Relaxed crystal structures

La5Bi3Br (P63/mcm), relaxed in PBE:
{"group": "P6_3/mcm", "cell": {"a": 9.835, "c": 6.868}, "sites": [["La", "4d", "1/3", "2/3", 0], ["La", "6g", 0.2726, 0, 0.25], ["Bi", "6g", 0.6167, 0, 0.25], ["Br", "2b", 0, 0, 0]]}

LaPtBi (F-43m), relaxed in PBE:
{"group": "F-43m", "cell": {"a": 6.972}, "sites": [["La", "4b", 0.5, 0.5, 0.5], ["Bi", "4a", 0, 0, 0], ["Pt", "4c", 0.25, 0.25, 0.25]]}

La3Au3Bi4 (I-43d), relaxed in PBE:
{"group": "I-43d", "cell": {"a": 10.442}, "sites": [["La", "12a", 0.375, 0, 0.25], ["Au", "12b", 0.875, 0, 0.25], ["Bi", "16c", 0.0882, 0.0882, 0.0882]]}

La2Pt2Bi (P4/mbm), relaxed in PBE:
{"group": "P4/mbm", "cell": {"a": 8.16, "c": 3.877}, "sites": [["La", "4h", 0.1744, 0.6744, 0.5], ["Pt", "4g", 0.3763, 0.8763, 0], ["Bi", "2a", 0, 0, 0]]}

La2Pt3Bi (R-3m), relaxed in PBE:
{"group": "R-3m", "cell": {"a": 5.713, "c": 14.329}, "sites": [["La", "6c", 0, 0, 0.3862], ["Pt", "9d", 0.5, 0, 0.5], ["Bi", "3a", 0, 0, 0]]}

La2Pt3Bi (P21/m), no spin, relaxed in PBE:
{"group": "P2_1/m", "cell": {"a": 7.511, "b": 4.58, "c": 8.582, "beta": 88.91}, "sites": [["La", "2e", 0.0005, 0.25, 0.6873], ["La", "2e", 0.484, 0.25, 0.7283], ["Pt", "2e", 0.279, 0.25, 0.3975], ["Pt", "2e", 0.8161, 0.25, 0.104], ["Pt", "2e", 0.7352, 0.25, 0.4178], ["Bi", "2e", 0.2087, 0.25, 0.0715]]}

La7Pt8Bi3 (P6/mmm), relaxed in PBE:
{"group": "P6/mmm", "cell": {"a": 11.637, "c": 3.891}, "sites": [["La", "1b", 0, 0, 0.5], ["La", "6m", 0.2141, 0.4282, 0.5], ["Pt", "6j", 0.2343, 0, 0], ["Pt", "2c", "1/3", "2/3", 0], ["Bi", "3f", 0.5, 0, 0]]}

La4Pt5Bi (P4/m), no spin, relaxed in PBE:
{"group": "P4/m", "cell": {"a": 7.964, "c": 3.885}, "sites": [["La", "4j", 0.1598, 0.3045, 0], ["Pt", "1b", 0, 0, 0.5], ["Pt", "4k", 0.1255, 0.6265, 0.5], ["Bi", "1d", 0.5, 0.5, 0.5]]}

La7Pt9Bi2 (Cmmm), relaxed in PBE:
{"group": "Cmmm", "cell": {"a": 11.564, "b": 19.807, "c": 3.894}, "sites": [["La", "2d", 0, 0, 0.5], ["La", "8q", 0.3338, 0.1032, 0.5], ["La", "4j", 0, 0.208, 0.5], ["Pt", "4g", 0.2599, 0, 0], ["Pt", "8p", 0.1191, 0.1115, 0], ["Pt", "4i", 0, 0.3293, 0], ["Pt", "2b", 0.5, 0, 0], ["Bi", "4e", 0.25, 0.25, 0]]}

LaRhBi (Pnma), relaxed in PBE:
{"group": "Pnma", "cell": {"a": 7.628, "b": 4.858, "c": 8.098}, "sites": [["La", "4c", 0.0193, 0.25, 0.6954], ["Rh", "4c", 0.2888, 0.25, 0.4218], ["Bi", "4c", 0.179, 0.25, 0.0902]]}

LaPtBi (P-62m), no spin, relaxed in PBE:
{"group": "P-62m", "cell": {"a": 7.889, "c": 4.393}, "sites": [["La", "3f", 0.6073, 0, 0], ["Bi", "3g", 0.2682, 0, 0.5], ["Pt", "2d", "1/3", "2/3", 0.5], ["Pt", "1a", 0, 0, 0]]}

La4Pt5Bi (Pmmm), no spin, relaxed in PBE:
{"group": "Pmmm", "cell": {"a": 4.414, "b": 6.699, "c": 8.357}, "sites": [["La", "2q", 0, 0, 0.2683], ["La", "2t", 0.5, 0.5, 0.2043], ["Pt", "1b", 0.5, 0, 0], ["Pt", "2m", 0, 0.2931, 0], ["Pt", "2p", 0.5, 0.1972, 0.5], ["Bi", "1g", 0, 0.5, 0.5]]}

La2Pt4Bi (P4/mmm), relaxed in PBE:
{"group": "P4/mmm", "cell": {"a": 4.204, "c": 9.277}, "sites": [["Bi", "1a", 0, 0, 0], ["La", "2h", 0.5, 0.5, 0.2467], ["Pt", "2g", 0, 0, 0.2991], ["Pt", "2e", 0, 0.5, 0.5]]}

La3Pt3Bi4 (I-43d), relaxed in PBE:
{"group": "I-43d", "cell": {"a": 10.27}, "sites": [["La", "12a", 0.375, 0, 0.25], ["Pt", "12b", 0.875, 0, 0.25], ["Bi", "16c", 0.0851, 0.0851, 0.0851]]}
